Relaxed point defects in MgTa2N4 (Cmcm)

Each is one defect in a periodic cell, named by the atoms that it adds and removes. Nearby atoms may have rearranged, and its site needn't be the most stable one. Unless it was free, the lattice is the bulk crystal's, which may come from another functional.

One N vacancy (Mg14N55Ta28, charge +3), loosely relaxed in r2SCAN:
97
Lattice="0 -9.8923 0 0 0 10.4178 -10.5587 -4.9461 0" pbc="T T T"
N -9.081 -9.896 0.015
N -6.048 -9.881 0.012
N -1.489 -4.95 0.011
N -4.524 -4.941 0.007
Ta 0.001 -6.406 0.438
Ta -7.561 -11.178 0.851
Ta -4.541 -11.194 0.853
Ta -9.051 -6.251 0.855
Ta -6.006 -6.249 0.853
Ta -2.984 -6.236 0.855
Ta -1.497 -1.309 0.854
N -9.093 -12.479 1.189
N -6.057 -12.482 1.196
N -7.541 -7.546 1.19
N -4.51 -7.536 1.2
N -1.473 -7.534 1.194
N -3.028 -2.601 1.191
N -0.004 -2.64 1.225
N -7.628 -10.268 2.602
N -4.531 -10.296 2.603
N -1.505 -10.298 2.603
Mg -6.015 -8.779 2.599
Mg -3.019 -8.779 2.605
Mg -0.007 -8.699 2.602
Mg -8.895 -8.591 2.603
N -9.059 -5.35 2.604
N -6.034 -5.347 2.603
N -2.941 -5.32 2.603
Mg -7.551 -3.828 2.602
Mg -4.554 -3.832 2.599
Mg -1.679 -3.643 2.608
N -9.093 -12.48 4.021
N -6.057 -12.479 4.009
N -7.542 -7.544 4.017
N -4.51 -7.534 4.006
N -1.473 -7.532 4.012
N -3.028 -2.6 4.017
N -0.004 -2.637 3.982
Ta -7.56 -11.176 4.356
Ta -4.542 -11.195 4.358
Ta -9.05 -6.252 4.356
Ta -6.005 -6.247 4.355
Ta -2.983 -6.236 4.356
Ta -1.497 -1.305 4.355
Ta -10.556 -11.352 4.769
N -9.08 -9.894 5.189
N -6.048 -9.881 5.194
N -3.011 -9.884 5.206
N -7.557 -4.941 5.209
N -4.524 -4.941 5.2
N -1.489 -4.946 5.192
N -0.01 -0.022 5.216
Ta -8.973 -13.627 6.048
Ta -1.576 -8.688 6.051
Ta -10.555 -8.565 6.069
Ta -7.544 -8.577 6.052
Ta -4.547 -8.573 6.057
Ta -6.004 -3.628 6.058
Ta -3.013 -3.634 6.051
N -7.555 -12.248 6.404
N -9.051 -7.28 6.399
N -6.037 -7.274 6.402
N -3.003 -7.302 6.396
N -4.52 -2.328 6.402
N -1.508 -2.339 6.397
N -0.002 -7.296 6.455
Mg -9.016 -11.026 7.816
Mg -6.043 -10.995 7.815
Mg -3.046 -11.028 7.817
N -7.554 -9.476 7.812
N -4.537 -9.477 7.812
N -1.508 -9.517 7.813
Mg -10.556 -6.081 7.814
Mg -7.515 -6.077 7.816
Mg -1.541 -6.081 7.817
Mg -4.522 -6.047 7.814
N -9.058 -4.566 7.812
N -6.027 -4.528 7.813
N -3.008 -4.534 7.812
N -0.001 -4.546 7.812
N -7.557 -12.247 9.222
N -9.052 -7.28 9.226
N -6.039 -7.273 9.222
N -3.004 -7.303 9.229
N -0.003 -7.296 9.17
N -4.521 -2.329 9.222
N -1.509 -2.338 9.229
Ta -8.976 -13.628 9.576
Ta -1.578 -8.688 9.576
Ta -10.556 -8.565 9.554
Ta -7.545 -8.577 9.57
Ta -4.55 -8.573 9.563
Ta -6.005 -3.626 9.568
Ta -3.014 -3.637 9.569
N -3.013 -9.888 10.414
N -7.559 -4.943 10.413
N -0.009 -0.023 10.41

One N vacancy (Mg14N55Ta28, charge +1), loosely relaxed in r2SCAN:
97
Lattice="0 -9.8923 0 0 0 10.4178 -10.5587 -4.9461 0" pbc="T T T"
N -6.025 -9.887 0.015
N -2.993 -9.871 0
N -4.531 -4.937 0.024
Ta -4.544 -11.204 0.847
Ta -0.004 -6.365 0.771
Ta -6.022 -6.267 0.848
Ta -7.542 -11.173 0.865
Ta -9.057 -6.21 0.852
Ta -3.017 -6.229 0.864
Ta -1.513 -1.265 0.854
N -9.048 -12.501 1.202
N -6.036 -12.498 1.2
N -4.527 -7.551 1.201
N -1.515 -7.555 1.209
N -7.558 -7.549 1.181
N -3.01 -2.604 1.185
N -0.005 -2.611 1.163
Mg -9.022 -8.761 2.464
Mg -3.047 -8.783 2.487
N -0.002 -5.292 2.511
Mg -7.526 -3.839 2.479
Mg -1.538 -3.815 2.46
N -7.563 -10.324 2.629
N -4.531 -10.31 2.611
N -1.526 -10.311 2.616
N -9.045 -5.365 2.613
N -6.036 -5.36 2.604
N -2.996 -5.377 2.628
Mg -4.522 -3.84 2.612
Mg -6.04 -8.784 2.672
Mg -0.003 -8.816 2.913
N -6.038 -12.528 4.018
N -7.531 -7.594 4.001
N -4.52 -7.578 4.016
N 0 -2.652 3.99
N -3.026 -2.646 4.009
N -9.142 -12.502 4.127
N -1.414 -7.553 4.141
Ta -10.557 -10.992 4.235
Ta -7.583 -11.198 4.426
Ta -4.568 -11.216 4.361
Ta -9.04 -6.348 4.353
Ta -5.981 -6.241 4.364
Ta -2.979 -6.236 4.432
Ta -1.497 -1.402 4.355
N -9.055 -9.897 5.218
N -6.014 -9.902 5.22
N -3.008 -9.925 5.232
N -0.011 -9.865 5.176
N -7.563 -4.989 5.208
N -4.552 -4.954 5.218
N -1.496 -4.949 5.221
Ta -8.86 -13.678 5.906
Ta -1.683 -8.733 5.904
Ta -7.597 -8.625 6.035
Ta -4.621 -8.573 6.043
Ta -2.941 -3.682 6.032
Ta -10.551 -8.692 6.091
Ta -5.917 -3.617 6.054
N -7.558 -12.248 6.382
N -9.059 -7.261 6.4
N -6.049 -7.258 6.406
N -3.008 -7.307 6.385
N -4.511 -2.297 6.418
N -1.496 -2.309 6.404
Mg -10.555 -6.046 7.604
Mg -3.009 -11.024 7.75
Mg -6.017 -10.998 7.788
N -10.556 -9.536 7.848
N -7.515 -9.459 7.821
N -4.52 -9.474 7.814
N -1.474 -9.447 7.759
Mg -7.545 -6.08 7.774
Mg -4.531 -6.065 7.784
N -9.07 -4.504 7.758
N -6.029 -4.535 7.811
N -3.041 -4.515 7.82
Mg -8.971 -10.895 8.232
Mg -1.583 -5.95 8.235
N -10.556 -12.2 9.17
N -7.547 -12.234 9.222
N -9.041 -7.269 9.207
N -6.018 -7.265 9.226
N -3.009 -7.285 9.222
N -4.54 -2.32 9.227
N -1.517 -2.322 9.208
Ta -9.043 -13.581 9.52
Ta -1.52 -8.637 9.519
Ta -7.533 -8.551 9.584
Ta -4.527 -8.581 9.557
Ta -6.042 -3.636 9.558
Ta -3.039 -3.604 9.581
Ta -0.008 -3.559 9.591
N -9.025 -9.908 10.374
N -0.001 -9.883 10.39
N -1.528 -4.963 10.367
N -7.568 -4.931 10.41

One Mg vacancy (Mg13N56Ta28, charge -2), loosely relaxed in r2SCAN:
97
Lattice="0 -9.8923 0 0 0 10.4178 -10.5587 -4.9461 0" pbc="T T T"
N -9.042 -9.894 0.001
N -1.515 -4.949 0
Ta -7.517 -11.173 0.837
Ta -3.04 -6.228 0.839
Ta -10.557 -11.292 0.889
Ta -4.501 -11.184 0.851
Ta -9.072 -6.241 0.854
Ta -6.056 -6.239 0.852
Ta -1.485 -1.294 0.853
N -8.992 -12.482 1.148
N -1.568 -7.534 1.149
N -6.012 -12.482 1.182
N -7.539 -7.561 1.172
N -4.546 -7.535 1.183
N -3.02 -2.613 1.173
N 0 -2.631 1.18
N -1.538 -10.408 2.602
N -7.515 -10.279 2.602
N -4.482 -10.271 2.602
Mg -9.048 -8.774 2.6
Mg -5.986 -8.757 2.598
Mg -2.822 -8.763 2.603
N -9.018 -5.464 2.603
N 0 -5.365 2.602
N -6.078 -5.327 2.602
N -3.043 -5.332 2.603
Mg -7.744 -3.814 2.606
Mg -4.579 -3.811 2.598
Mg -1.516 -3.826 2.602
N -6.014 -12.482 4.019
N -7.54 -7.558 4.031
N -4.544 -7.532 4.02
N -3.02 -2.61 4.031
N -0.001 -2.628 4.023
N -8.99 -12.477 4.055
N -1.57 -7.529 4.058
Ta -10.551 -11.289 4.319
Ta -7.51 -11.17 4.372
Ta -4.502 -11.186 4.355
Ta -9.07 -6.241 4.356
Ta -6.053 -6.241 4.356
Ta -3.037 -6.222 4.372
Ta -1.481 -1.292 4.355
N -9.042 -9.894 5.201
N -6.015 -9.88 5.215
N -3.007 -9.886 5.209
N -7.553 -4.942 5.212
N -4.544 -4.932 5.217
N -1.514 -4.946 5.205
N -10.557 -4.971 5.263
Ta -9.04 -13.538 6.036
Ta -10.554 -8.63 6.04
Ta -1.51 -8.591 6.036
Ta -7.552 -8.581 6.051
Ta -4.529 -8.574 6.052
Ta -6.025 -3.629 6.05
Ta -3 -3.633 6.05
N -10.553 -12.234 6.391
N -7.525 -12.226 6.419
N -9.05 -7.304 6.42
N -6.035 -7.275 6.409
N -3.025 -7.28 6.42
N -1.496 -2.359 6.42
N -4.515 -2.329 6.412
Mg -9.032 -11.022 7.817
Mg -6.024 -11.009 7.81
Mg -3.012 -11.004 7.814
N -10.556 -9.518 7.811
N -7.533 -9.493 7.811
N -4.524 -9.48 7.811
N -1.516 -9.476 7.811
Mg -10.554 -6.066 7.812
Mg -7.537 -6.055 7.817
Mg -4.522 -6.059 7.808
Mg -1.518 -6.074 7.814
N -9.039 -4.529 7.811
N -6.028 -4.533 7.811
N -3.02 -4.545 7.81
N -10.556 -12.229 9.233
N -7.527 -12.224 9.205
N -9.053 -7.304 9.202
N -6.038 -7.272 9.21
N -3.027 -7.278 9.202
N -1.499 -2.356 9.202
N -4.515 -2.326 9.208
Ta -9.049 -13.537 9.584
Ta -7.558 -8.582 9.568
Ta -4.539 -8.57 9.567
Ta -1.516 -8.587 9.582
Ta -0.006 -3.681 9.581
Ta -6.026 -3.624 9.57
Ta -3.007 -3.634 9.568
N -6.013 -9.882 10.409
N -3.003 -9.886 10.409
N -10.556 -4.972 10.358
N -7.552 -4.942 10.406
N -4.54 -4.933 10.408

One Ta vacancy (Mg14N56Ta27, charge -5), loosely relaxed in r2SCAN:
97
Lattice="0 -9.8923 0 0 0 10.4178 -10.5587 -4.9461 0" pbc="T T T"
N -8.939 -9.814 0.01
N -5.971 -9.828 0.016
N -4.597 -4.897 0.002
N -1.623 -4.862 0
Ta -4.629 -11.155 0.821
Ta -2.808 -6.301 0.849
Ta -8.993 -6.249 0.791
Ta -5.93 -6.221 0.821
Ta -1.559 -1.312 0.798
Ta -7.749 -11.259 0.854
N -8.932 -12.673 1.19
N -6.036 -12.499 1.177
N -1.631 -7.724 1.189
N -4.526 -7.551 1.179
N -7.522 -7.546 1.19
N -3.042 -2.599 1.191
N -0.005 -2.617 1.157
Mg -0.002 -8.62 2.263
Mg -9.081 -8.819 2.418
Mg -1.485 -3.865 2.447
Mg -6.069 -8.774 2.511
Mg -4.5 -3.819 2.522
N -7.562 -10.301 2.614
N -4.543 -10.285 2.61
N -1.501 -10.316 2.582
Mg -3.018 -8.776 2.579
N -9.063 -5.375 2.582
N -6.02 -5.339 2.607
N -3.003 -5.35 2.613
Mg -7.55 -3.834 2.584
N -0.002 -5.212 2.775
N -9.031 -12.491 4.015
N -6.034 -12.497 4.015
N -4.53 -7.551 4.021
N -7.536 -7.548 4.016
N -1.537 -7.543 4.017
N -3.03 -2.599 4.016
N -0.006 -2.584 4.046
Ta -9.058 -6.244 4.336
Ta 0 -6.201 4.291
Ta -1.505 -1.293 4.336
Ta -7.565 -11.208 4.358
Ta -4.533 -11.188 4.367
Ta -2.992 -6.255 4.357
Ta -6.029 -6.243 4.361
N -6.024 -9.888 5.221
N -3.02 -9.89 5.199
N -7.541 -4.948 5.2
N -4.542 -4.94 5.218
N -0.001 -0.007 5.214
N -9.029 -9.912 5.304
N -1.536 -4.962 5.3
Ta -7.548 -8.605 6.047
Ta -9.07 -13.569 6.085
Ta -10.557 -8.583 6.112
Ta -4.519 -8.569 6.052
Ta -1.492 -8.622 6.09
Ta -3.012 -3.655 6.052
Ta -6.037 -3.635 6.055
N -10.556 -12.279 6.44
N -7.542 -12.241 6.416
N -9.038 -7.302 6.419
N -6.022 -7.276 6.404
N -3.014 -7.292 6.425
N -1.518 -2.355 6.42
N -4.536 -2.328 6.404
Mg -9.039 -11.012 7.768
Mg -6.021 -11.01 7.836
N -7.513 -9.487 7.817
N -4.522 -9.469 7.812
N -1.523 -9.502 7.828
Mg -1.518 -6.063 7.775
Mg -7.544 -6.047 7.845
N -9.036 -4.562 7.825
N -6.038 -4.523 7.814
N -3.044 -4.537 7.817
Mg -3.011 -10.992 7.868
Mg -4.534 -6.056 7.856
N 0.001 -4.547 7.871
Mg -0.004 -1.129 8.101
N -10.555 -12.276 9.098
N -7.561 -12.174 9.234
N -9.051 -7.297 9.241
N -5.996 -7.246 9.206
N -2.997 -7.227 9.24
N -4.567 -2.295 9.206
N -1.522 -2.338 9.233
Ta -9.088 -13.452 9.619
Ta -7.539 -8.551 9.562
Ta -4.504 -8.576 9.587
Ta -1.454 -8.499 9.63
Ta -6.036 -3.625 9.596
Ta -3.008 -3.602 9.567
Ta -10.543 -8.824 9.767
N -3.034 -9.917 10.382
N -0.003 -9.889 10.393
N -7.544 -4.974 10.379

One Ta vacancy (Mg14N56Ta27, charge -4, atomic moments summing to 0.7 μB), loosely relaxed in r2SCAN:
97
Lattice="0 -9.8923 0 0 0 10.4178 -10.5587 -4.9461 0" pbc="T T T"
N -8.946 -9.804 0.031
N -5.972 -9.826 0.012
N -4.595 -4.897 0
N -1.616 -4.853 0.024
Ta -7.738 -11.256 0.848
Ta -4.624 -11.156 0.817
Ta -2.814 -6.294 0.845
Ta -8.994 -6.241 0.784
Ta -5.926 -6.223 0.819
Ta -1.55 -1.304 0.791
N -8.943 -12.657 1.196
N -6.036 -12.499 1.172
N -1.618 -7.705 1.194
N -4.524 -7.551 1.177
N -7.522 -7.543 1.187
N -3.04 -2.594 1.187
N -0.005 -2.611 1.154
Mg -9.04 -8.798 2.348
Mg -0.002 -8.645 2.271
Mg -1.524 -3.825 2.409
Mg -6.055 -8.773 2.5
Mg -4.514 -3.818 2.509
N -7.559 -10.301 2.608
N -4.541 -10.287 2.608
N -1.501 -10.315 2.579
Mg -3.018 -8.777 2.575
N -9.064 -5.375 2.58
N -6.022 -5.34 2.604
N -3.001 -5.346 2.611
Mg -7.552 -3.838 2.581
N -0.001 -5.119 2.86
N -9.054 -12.487 4.006
N -6.042 -12.493 4.007
N -7.538 -7.552 4.017
N -4.522 -7.546 4.014
N -1.513 -7.535 3.997
N -3.029 -2.604 4.016
N -0.009 -2.601 4.042
Ta -7.552 -11.185 4.349
Ta -9.062 -6.253 4.327
Ta -1.508 -1.298 4.328
Ta -4.531 -11.195 4.359
Ta -6.034 -6.25 4.353
Ta -0.006 -6.311 4.421
Ta -3.007 -6.228 4.353
N -6.033 -9.895 5.215
N -3.017 -9.894 5.194
N -7.544 -4.951 5.199
N -4.53 -4.951 5.213
N -0.004 -0.018 5.214
N -9.041 -9.919 5.287
N -1.533 -4.973 5.306
Ta -4.513 -8.572 6.049
Ta -9.056 -13.602 6.098
Ta -1.507 -8.657 6.107
Ta -7.549 -8.598 6.054
Ta -6.04 -3.639 6.054
Ta -3.019 -3.646 6.063
Ta -0.001 -3.638 6.105
N -7.55 -12.252 6.409
N -9.04 -7.305 6.418
N -6.022 -7.282 6.399
N -3.004 -7.302 6.411
N 0.001 -7.323 6.416
N -1.518 -2.359 6.42
N -4.54 -2.33 6.401
Mg -9.041 -11.026 7.797
Mg -6.022 -11.009 7.833
N -7.522 -9.491 7.816
N -4.523 -9.468 7.808
N -1.519 -9.504 7.834
Mg -1.518 -6.069 7.781
N -9.041 -4.565 7.829
N -6.04 -4.522 7.81
N -3.04 -4.539 7.82
Mg -3.014 -10.992 7.885
N -10.557 -9.502 7.868
Mg -7.543 -6.05 7.856
Mg -4.536 -6.054 7.862
Mg -0.003 -1.134 8.096
N -10.554 -12.275 9.098
N -7.564 -12.171 9.235
N -9.051 -7.299 9.239
N -5.997 -7.247 9.205
N -2.994 -7.22 9.239
N -4.564 -2.296 9.205
N -1.52 -2.337 9.231
Ta -9.088 -13.447 9.635
Ta -7.534 -8.555 9.562
Ta -4.5 -8.576 9.584
Ta -1.456 -8.487 9.646
Ta -6.033 -3.622 9.596
Ta -3.004 -3.602 9.572
Ta -10.541 -8.808 9.75
N -3.032 -9.913 10.38
N -0.005 -9.881 10.395
N -7.546 -4.97 10.379

One interstitial N atom (Mg14N57Ta28, charge +1), loosely relaxed in r2SCAN:
99
Lattice="0 -9.8923 0 0 0 10.4178 -10.5587 -4.9461 0" pbc="T T T"
N -9.051 -9.883 0.029
N -0.034 -9.878 0.005
N -4.553 -4.974 0.016
N -6.04 -9.877 0.057
Ta -4.52 -11.247 0.794
Ta -3.003 -6.261 0.846
Ta -0.001 -6.267 0.84
Ta -9.126 -6.141 0.81
Ta -7.545 -11.204 0.855
Ta -5.986 -6.228 0.922
Ta -1.531 -1.327 0.853
N -9.064 -12.517 1.184
N -6.043 -12.506 1.179
N -4.509 -7.572 1.204
N -1.512 -7.573 1.194
N -3.015 -2.659 1.174
N -0.032 -2.604 1.19
N -7.659 -7.462 1.393
N -4.364 -10.466 2.604
N -7.564 -10.351 2.604
N -1.501 -10.312 2.603
Mg -5.696 -9.064 2.621
Mg -9.199 -8.807 2.592
Mg -2.925 -8.776 2.614
Mg -0.009 -8.756 2.591
N -7.031 -7.722 2.607
N -3.02 -5.367 2.603
N -0.041 -5.381 2.604
N -9.069 -5.33 2.604
N -6.023 -5.209 2.605
Mg -7.562 -3.781 2.61
Mg -4.499 -3.779 2.598
Mg -1.544 -3.836 2.604
N -7.665 -7.47 3.822
N -9.065 -12.513 4.024
N -6.045 -12.504 4.032
N -4.507 -7.566 4.005
N -1.515 -7.57 4.014
N -3.016 -2.657 4.035
N -0.034 -2.601 4.016
Ta -5.999 -6.224 4.286
Ta -4.524 -11.251 4.421
Ta -7.552 -11.198 4.358
Ta -3.017 -6.254 4.367
Ta -0.011 -6.272 4.372
Ta -9.128 -6.138 4.391
Ta -1.531 -1.322 4.359
N -6.04 -9.873 5.144
N -9.049 -9.885 5.188
N -3.033 -9.898 5.23
N -0.036 -9.884 5.21
N -4.551 -4.978 5.197
N -1.5 -4.957 5.222
N -7.563 -4.931 5.218
Ta -4.524 -8.596 6.037
Ta -6.054 -3.693 6.04
Ta -0.001 -3.651 6.023
Ta -9.045 -13.509 6.071
Ta -7.539 -8.626 6.067
Ta -1.517 -8.59 6.058
Ta -3.018 -3.644 6.06
N -9.01 -7.29 6.33
N -6.069 -7.29 6.338
N -7.542 -12.23 6.423
N -3.029 -7.289 6.408
N -0.011 -7.273 6.411
N -4.53 -2.353 6.41
N -1.511 -2.352 6.415
Mg -6.027 -11.072 7.81
Mg -9.064 -11.009 7.802
Mg -3.04 -11.005 7.831
N -10.532 -9.453 7.812
N -7.53 -9.489 7.814
N -4.568 -9.472 7.813
N -1.522 -9.49 7.813
Mg -7.554 -6.073 7.832
Mg -4.517 -6.077 7.793
Mg -1.489 -6.048 7.802
N -9.075 -4.554 7.813
N -6.036 -4.564 7.812
N -3.02 -4.564 7.812
Mg -0.036 -1.113 7.789
N -7.542 -12.225 9.205
N -3.032 -7.284 9.22
N -0.011 -7.274 9.214
N -4.533 -2.358 9.215
N -1.514 -2.352 9.21
N -9.012 -7.288 9.296
N -6.073 -7.289 9.294
Ta -9.041 -13.5 9.55
Ta -7.544 -8.63 9.558
Ta -4.523 -8.586 9.586
Ta -1.523 -8.587 9.561
Ta -6.058 -3.688 9.579
Ta -3.021 -3.652 9.56
Ta -0.009 -3.642 9.59
N -3.032 -9.907 10.388
N -1.502 -4.959 10.407
N -7.566 -4.939 10.399

One interstitial N atom (Mg14N57Ta28, charge +3), loosely relaxed in r2SCAN:
99
Lattice="0 -9.8923 0 0 0 10.4178 -10.5587 -4.9461 0" pbc="T T T"
N -9.046 -9.887 0.031
N -0.019 -9.881 0.003
N -7.553 -4.973 -0.001
N -4.552 -4.961 0.02
N -6.039 -9.88 0.058
Ta -10.544 -11.21 0.835
Ta -4.537 -11.244 0.813
Ta -9.166 -6.118 0.807
Ta -5.931 -6.136 0.786
Ta -7.538 -11.196 0.878
Ta -2.965 -6.28 0.856
Ta -1.552 -1.328 0.855
N -9.061 -12.506 1.183
N -6.042 -12.517 1.185
N -1.512 -7.584 1.196
N -4.536 -7.548 1.184
N -3.017 -2.654 1.177
N -0.019 -2.597 1.187
N -7.684 -7.513 1.436
Mg -10.548 -13.694 2.601
N -4.364 -10.431 2.603
N -7.559 -10.323 2.604
N -1.48 -10.322 2.604
Mg -5.603 -8.929 2.584
Mg -9.28 -8.812 2.608
Mg -2.881 -8.793 2.609
N -7.159 -7.81 2.605
N -6.029 -5.351 2.603
N -3.02 -5.376 2.604
N -0.064 -5.398 2.604
N -9.062 -5.322 2.604
Mg -7.531 -3.839 2.6
Mg -4.525 -3.833 2.599
Mg -1.574 -3.841 2.6
N -7.681 -7.509 3.776
N -9.062 -12.507 4.025
N -6.042 -12.517 4.019
N -1.512 -7.582 4.012
N -4.535 -7.549 4.018
N -3.017 -2.654 4.03
N -0.018 -2.595 4.021
Ta -7.538 -11.198 4.333
Ta -10.542 -11.21 4.375
Ta -4.535 -11.246 4.394
Ta -2.964 -6.278 4.354
Ta -9.161 -6.113 4.4
Ta -5.929 -6.144 4.417
Ta -1.552 -1.329 4.355
N -9.047 -9.884 5.175
N -6.04 -9.885 5.158
N -3.026 -9.906 5.228
N -0.02 -9.882 5.206
N -7.552 -4.971 5.208
N -4.552 -4.964 5.193
N -1.514 -4.958 5.222
Ta -10.555 -8.587 6.034
Ta -4.537 -8.596 6.036
Ta -9.066 -13.492 6.083
Ta -7.539 -8.636 6.076
Ta -1.539 -8.597 6.066
Ta -6.056 -3.622 6.079
Ta -2.996 -3.646 6.067
N -9.005 -7.296 6.33
N -6.078 -7.293 6.347
N -7.545 -12.23 6.416
N -3.033 -7.294 6.403
N -0.012 -7.281 6.409
N -4.528 -2.351 6.403
N -1.508 -2.351 6.413
Mg -9.076 -11.008 7.82
Mg -6.009 -11.022 7.802
Mg -3.037 -10.999 7.822
N -10.533 -9.456 7.813
N -7.54 -9.51 7.812
N -4.561 -9.468 7.813
N -1.52 -9.496 7.813
Mg -7.551 -6.07 7.82
Mg -4.518 -6.075 7.805
Mg -1.495 -6.05 7.818
N -6.033 -4.55 7.813
N -3.026 -4.56 7.812
N -9.074 -4.546 7.813
Mg -0.03 -1.116 7.808
N -7.549 -12.23 9.208
N -3.033 -7.293 9.224
N -0.012 -7.281 9.219
N -1.509 -2.352 9.215
N -4.528 -2.35 9.22
N -9.005 -7.299 9.299
N -6.081 -7.295 9.278
Ta -9.067 -13.498 9.542
Ta -7.539 -8.641 9.548
Ta -6.057 -3.615 9.545
Ta -10.556 -8.588 9.59
Ta -4.537 -8.593 9.587
Ta -1.539 -8.598 9.558
Ta -2.997 -3.651 9.556
N -3.024 -9.909 10.393
N -1.516 -4.959 10.403

One interstitial N atom (Mg14N57Ta28, charge -1), loosely relaxed in r2SCAN:
99
Lattice="0 -9.8923 0 0 0 10.4178 -10.5587 -4.9461 0" pbc="T T T"
N -9.05 -9.866 0.046
N -4.528 -4.931 0.024
N -3.049 -9.866 0.069
N -10.271 -14.392 0.501
Ta -4.549 -11.165 0.839
Ta -6.067 -6.285 0.831
Ta -9.093 -6.236 0.776
Ta -3.025 -6.207 0.848
Ta -10.557 -11.169 0.877
Ta -7.533 -11.204 0.867
Ta -1.542 -1.391 0.872
N -6.029 -12.503 1.213
N -9.028 -12.419 1.241
N -4.52 -7.551 1.179
N -7.562 -7.539 1.211
N -1.53 -7.52 1.201
N -3.05 -2.637 1.162
N 0 -2.626 1.217
Mg -9.053 -8.76 2.451
Mg -3.028 -8.784 2.477
Mg -4.525 -3.833 2.487
Mg -10.549 -13.772 2.573
N -10.552 -10.284 2.619
N -7.533 -10.266 2.621
N -4.535 -10.305 2.608
N -1.54 -10.317 2.614
N -8.987 -5.407 2.63
N -6.032 -5.349 2.598
N -3.026 -5.345 2.605
Mg -6.03 -8.766 2.723
Mg -7.537 -3.83 2.687
Mg -1.508 -3.867 2.838
N -9.039 -12.492 4
N -6.046 -12.493 4.025
N -7.525 -7.563 4.043
N -4.539 -7.552 3.995
N -1.506 -7.549 3.994
N -3.017 -2.608 4.005
N -0.014 -2.609 4.035
Ta -9.044 -6.266 4.349
Ta -10.55 -11.218 4.374
Ta -7.54 -11.162 4.37
Ta -4.52 -11.22 4.365
Ta -3.02 -6.294 4.363
Ta -6.028 -6.217 4.353
Ta -1.513 -1.272 4.374
N -1.51 -4.92 5.147
N -6.028 -9.874 5.186
N -3.02 -9.908 5.23
N -4.53 -4.962 5.23
N -7.541 -4.931 5.187
N 0 -0.001 5.208
N -9.049 -9.919 5.269
Ta -9.047 -13.567 6.041
Ta -3.016 -3.676 6.046
Ta -0.009 -3.62 6.041
Ta -4.533 -8.62 6.063
Ta -1.515 -8.574 6.067
Ta -7.539 -8.545 6.053
Ta -6.042 -3.617 6.051
N -10.546 -12.228 6.38
N -7.544 -12.23 6.41
N -9.053 -7.29 6.423
N -6.02 -7.285 6.422
N -3.033 -7.275 6.373
N -4.513 -2.347 6.391
N -1.518 -2.344 6.416
Mg -9.052 -10.971 7.579
Mg -3.023 -11.008 7.723
Mg -4.528 -6.072 7.698
N -7.533 -9.492 7.81
N -4.528 -9.489 7.819
N -1.572 -9.431 7.786
N -3.026 -4.572 7.794
N -0.007 -4.554 7.797
N -9.02 -4.521 7.803
N -6.024 -4.532 7.808
Mg -0.01 -1.066 7.844
Mg -6.035 -11.005 7.934
Mg -7.531 -6.055 7.936
Mg -1.506 -6.077 7.965
N -9.029 -7.319 9.215
N -6.038 -7.286 9.237
N -2.997 -7.299 9.205
N 0 -7.267 9.199
N -1.53 -2.418 9.175
N -4.531 -2.338 9.203
N -7.509 -12.201 9.253
Ta -9.015 -13.448 9.546
Ta -0.004 -3.669 9.541
Ta -3.022 -3.634 9.55
Ta -7.531 -8.629 9.568
Ta -4.49 -8.553 9.585
Ta -1.466 -8.602 9.64
Ta -6.013 -3.676 9.579
N -0.289 -0.447 9.915
N -7.511 -4.974 10.35
N -6.031 -9.907 10.391
N -1.508 -4.972 10.37

One interstitial N atom (Mg14N57Ta28, charge +2, atomic moments summing to 0.7 μB), loosely relaxed in r2SCAN:
99
Lattice="0 -9.8923 0 0 0 10.4178 -10.5587 -4.9461 0" pbc="T T T"
N -9.053 -9.89 0.033
N -0.03 -9.88 0.003
N -4.556 -4.963 0.012
N -6.04 -9.878 0.062
Ta -4.515 -11.253 0.805
Ta -10.549 -11.215 0.837
Ta -5.951 -6.183 0.836
Ta -9.132 -6.136 0.813
Ta -7.536 -11.205 0.87
Ta -2.978 -6.272 0.851
Ta -1.532 -1.328 0.854
N -9.065 -12.515 1.184
N -6.039 -12.516 1.183
N -4.525 -7.559 1.192
N -1.516 -7.58 1.196
N -3.013 -2.659 1.176
N -0.027 -2.604 1.192
N -7.668 -7.472 1.411
Mg -10.557 -13.7 2.603
N -4.359 -10.446 2.603
N -7.562 -10.342 2.604
N -1.487 -10.318 2.604
Mg -5.639 -8.992 2.58
Mg -9.244 -8.812 2.605
Mg -2.896 -8.788 2.617
N -7.12 -7.799 2.611
N -3.023 -5.372 2.603
N -0.054 -5.391 2.604
N -9.064 -5.325 2.605
N -6.032 -5.306 2.603
Mg -7.543 -3.815 2.605
Mg -4.522 -3.817 2.602
Mg -1.565 -3.838 2.604
N -7.673 -7.476 3.81
N -9.066 -12.511 4.025
N -6.041 -12.513 4.023
N -4.521 -7.557 4.011
N -1.518 -7.574 4.013
N -3.015 -2.656 4.032
N -0.029 -2.601 4.016
Ta -7.538 -11.201 4.344
Ta -4.519 -11.251 4.404
Ta -10.553 -11.214 4.375
Ta -2.985 -6.264 4.362
Ta -5.954 -6.19 4.367
Ta -9.134 -6.13 4.394
Ta -1.531 -1.326 4.359
N -9.054 -9.888 5.177
N -6.042 -9.88 5.154
N -3.035 -9.902 5.227
N -0.033 -9.879 5.209
N -4.557 -4.966 5.198
N -1.512 -4.956 5.221
N -7.557 -4.944 5.219
Ta -10.556 -8.59 6.03
Ta -4.524 -8.597 6.038
Ta -9.05 -13.501 6.077
Ta -7.543 -8.629 6.066
Ta -1.529 -8.59 6.062
Ta -6.059 -3.651 6.062
Ta -3.008 -3.643 6.063
N -9.012 -7.29 6.332
N -6.075 -7.293 6.344
N -7.544 -12.225 6.422
N -3.034 -7.288 6.406
N -0.013 -7.278 6.412
N -4.53 -2.35 6.409
N -1.509 -2.35 6.415
Mg -9.072 -11.005 7.813
Mg -6.023 -11.039 7.8
Mg -3.039 -11.002 7.823
N -10.537 -9.455 7.813
N -7.539 -9.495 7.814
N -4.565 -9.471 7.813
N -1.524 -9.492 7.812
Mg -7.554 -6.073 7.819
Mg -4.52 -6.076 7.801
Mg -1.496 -6.048 7.811
N -6.036 -4.555 7.812
N -3.026 -4.56 7.812
N -9.076 -4.549 7.813
Mg -0.034 -1.114 7.804
N -7.546 -12.222 9.204
N -3.035 -7.285 9.222
N -0.014 -7.278 9.215
N -4.53 -2.349 9.214
N -1.509 -2.35 9.211
N -9.012 -7.289 9.297
N -6.078 -7.291 9.282
Ta -9.052 -13.5 9.546
Ta -7.545 -8.631 9.557
Ta -4.525 -8.59 9.583
Ta -1.531 -8.591 9.559
Ta -6.058 -3.64 9.555
Ta -3.008 -3.646 9.556
Ta 0 -3.641 9.59
N -3.033 -9.908 10.39
N -1.513 -4.958 10.404
N -7.558 -4.948 10.402
